Relaxed point defects in TeSeAc4S4 (P2/m)

Each is one defect in a periodic cell, named by the atoms that it adds and removes. Nearby atoms may have rearranged, and its site needn't be the most stable one. Unless it was free, the lattice is the bulk crystal's, which may come from another functional.

Br in place of one S atom (Ac40BrS39Se10Te10, charge +1), relaxed in r2SCAN+rVV10:
100
Lattice="-8.4387 -9.704 7.7743 -8.425 9.704 -7.8191 0.0137 -4.852 -15.5933" pbc="T T T"
Ac -9.847 2.432 -21.382
S -6.999 2.429 -20.636
S -5.596 -0.007 -18.448
S -9.826 2.412 -18.414
Ac -6.999 2.406 -17.671
Ac -11.274 0.003 -17.61
Te -16.836 -4.844 -15.626
Se -12.616 -2.426 -15.631
Se -4.22 -2.429 -15.59
Te -8.415 0.008 -15.629
Te -8.412 4.832 -15.603
Ac -9.874 -2.429 -13.756
Ac -13.984 -4.854 -13.657
Ac -9.87 -7.262 -13.56
Ac -5.577 -4.837 -13.63
Ac -5.584 -0.031 -13.621
Ac -9.865 2.41 -13.556
Ac -1.41 -2.429 -13.541
S -7.028 -7.252 -12.811
S -2.808 -4.849 -12.763
S -15.418 -2.425 -12.841
S -2.809 -0.001 -12.766
S -7.016 2.405 -12.813
S -11.21 -4.798 -12.709
S -7.084 -2.434 -12.748
S -11.21 -0.055 -12.711
S -14.055 -4.871 -10.661
S -14.061 0.025 -10.657
S -5.611 -9.699 -10.646
S -9.845 -7.311 -10.585
S -5.567 -4.872 -10.628
Br -9.832 -2.428 -10.551
S -1.389 -2.427 -10.574
S -5.57 0.011 -10.629
S -9.839 2.459 -10.588
Ac -15.417 -2.426 -9.871
Ac -11.277 -9.741 -9.782
Ac -6.99 -7.285 -9.843
Ac -2.801 -4.867 -9.766
Ac -6.787 -2.429 -9.768
Ac -2.805 0.014 -9.766
Ac -6.983 2.431 -9.841
Ac -11.27 4.892 -9.784
Ac -11.367 -5.021 -9.698
Ac -11.366 0.169 -9.7
Se -12.612 -2.426 -7.869
Te -8.432 -0.02 -7.851
Te -8.414 -9.713 -7.801
Se -12.664 -7.304 -7.82
Se -4.194 -7.296 -7.788
Te -8.43 -4.833 -7.848
Se -4.187 -2.428 -7.81
Se -12.657 2.448 -7.829
Se -4.2 2.43 -7.804
Te -8.421 4.859 -7.815
Ac -14.023 0.004 -5.853
Ac -5.571 4.857 -5.852
Ac -5.559 -9.702 -5.832
Ac -9.853 -7.284 -5.772
Ac -14.024 -4.86 -5.842
Ac -5.568 -4.864 -5.837
Ac -9.859 -2.427 -5.781
Ac -5.57 0.012 -5.843
Ac -9.852 2.438 -5.774
Ac -1.414 -2.423 -5.749
S -15.434 -2.427 -5.051
S -7.005 -2.427 -5.056
S -7.014 -7.277 -5.037
S -11.25 -4.856 -5.006
S -2.806 -4.848 -4.966
S -11.247 0.007 -5.018
S -2.812 -0.002 -4.969
S -7.014 2.427 -5.046
S -11.254 4.855 -5.005
S -14.042 -4.851 -2.859
S -5.603 -4.849 -2.852
S -14.04 0.007 -2.871
S -5.606 -0.001 -2.857
S -9.842 -7.263 -2.813
S -9.833 -2.426 -2.821
S -1.397 -2.413 -2.782
S -9.839 2.428 -2.807
Ac -7.018 -7.249 -2.06
Ac -15.421 -2.418 -2.075
Ac -6.988 -2.427 -2.078
Ac -6.989 2.42 -2.08
Ac -11.278 -4.843 -1.994
Ac -11.275 -0.009 -2.023
Ac -2.846 -0.004 -1.965
Te -8.424 -9.697 -0.019
Te -8.439 -4.83 -0.018
Se -12.632 -2.404 -0.028
Se -4.225 -2.411 -0.008
Te -8.427 -0.014 -0.039
Ac -9.869 -7.273 2.023
Ac -5.6 -4.825 1.955
S -7.019 -7.265 2.76
S -11.252 -4.847 2.813
S -9.851 -7.29 4.994
Ac -7.008 -7.277 5.731

Br in place of one S atom (Ac20BrS19Se5Te5, charge +1), relaxed in HSE06:
50
Lattice="8.425 0 7.8191 -0.0068 -9.704 7.7967 8.4387 -4.852 -7.7743" pbc="T T T"
S 11.232 -4.89 -2.802
S 6.996 -7.246 -2.75
Ac 9.828 -7.29 -2.015
Ac 5.577 -4.808 -1.963
Ac 13.923 -5.019 -1.842
Te 8.433 -9.729 -0.009
Se 12.657 -7.305 0.034
Te 8.425 -4.838 0.02
Se 4.221 -2.408 0.015
Ac 7.009 -12.14 2.049
Ac 11.291 -9.705 2.016
Ac 2.828 -4.861 1.987
Ac 11.263 -4.826 2.006
Ac 7.01 -7.275 2.056
Ac 15.412 -7.297 2.107
Ac 6.98 -2.406 2.058
S 9.868 -12.147 2.784
S 5.607 -9.707 2.803
S 9.847 -7.275 2.778
S 5.602 -4.854 2.816
S 1.381 -2.443 2.789
S 9.823 -2.404 2.803
S 14.061 -9.761 2.932
S 14.033 -4.852 2.851
S 7.047 -12.133 5.007
S 2.853 -9.712 4.968
S 11.214 -9.685 4.989
S 7.021 -7.282 5.014
S 2.84 -4.831 4.974
S 11.244 -4.832 4.989
S 7.027 -2.438 5.023
Br 15.457 -12.128 5.107
Ac 9.846 -7.251 5.744
Ac 9.875 -12.144 5.761
Ac 5.614 -9.729 5.796
Ac 1.628 -7.278 5.835
Ac 5.603 -4.853 5.801
Ac 9.865 -2.412 5.773
Ac 13.9 -9.543 5.956
Se 12.659 -12.129 7.786
Te 8.43 -9.705 7.793
Se 4.246 -7.278 7.779
Se 12.6 -7.268 7.826
Te 8.425 -4.843 7.805
Ac 6.979 -7.283 9.683
Ac 2.855 -9.741 9.788
Ac 11.249 -9.688 9.808
S 5.622 -9.65 10.706
S 9.767 -7.275 10.666
Te 8.419 -9.697 15.588

Br in place of one S atom (Ac20BrS19Se5Te5, atomic moments summing to 0.2 μB), relaxed in HSE06:
50
Lattice="8.425 0 7.8191 -0.0068 -9.704 7.7967 8.4387 -4.852 -7.7743" pbc="T T T"
S 11.24 -4.888 -2.806
S 7.026 -7.258 -2.743
Ac 9.837 -7.287 -2.017
Ac 5.57 -4.836 -1.967
Ac 13.927 -5.02 -1.839
Te 8.43 -9.726 -0.008
Se 12.668 -7.305 0.037
Te 8.425 -4.845 0.023
Se 4.222 -2.404 0.016
Ac 11.288 -9.691 2.024
Ac 2.846 -4.897 1.991
Ac 11.274 -4.829 2.011
Ac 7.021 -12.147 2.054
Ac 6.972 -7.276 2.071
Ac 15.408 -7.31 2.12
Ac 6.998 -2.396 2.055
S 9.875 -12.157 2.778
S 5.616 -9.737 2.798
S 9.831 -7.26 2.765
S 14.048 -4.855 2.846
S 5.618 -4.816 2.814
S 1.388 -2.452 2.784
S 9.838 -2.391 2.792
S 14.05 -9.765 2.938
S 7.032 -12.139 5.012
S 2.835 -9.717 4.969
S 11.192 -9.72 4.99
S 7.046 -7.291 5.024
S 2.844 -4.818 4.976
S 11.242 -4.808 4.982
S 7.026 -2.439 5.024
Br 15.444 -12.12 5.124
Ac 9.885 -7.247 5.73
Ac 9.858 -12.157 5.759
Ac 5.601 -9.714 5.782
Ac 1.638 -7.268 5.822
Ac 5.602 -4.87 5.791
Ac 9.859 -2.412 5.764
Ac 13.874 -9.515 5.961
Se 12.65 -12.134 7.785
Te 8.431 -9.695 7.786
Se 4.243 -7.282 7.784
Se 12.594 -7.252 7.835
Te 8.425 -4.844 7.806
Ac 6.963 -7.282 9.683
Ac 2.859 -9.752 9.784
Ac 11.26 -9.648 9.811
S 5.624 -9.654 10.709
S 9.724 -7.267 10.667
Te 8.422 -9.701 15.587
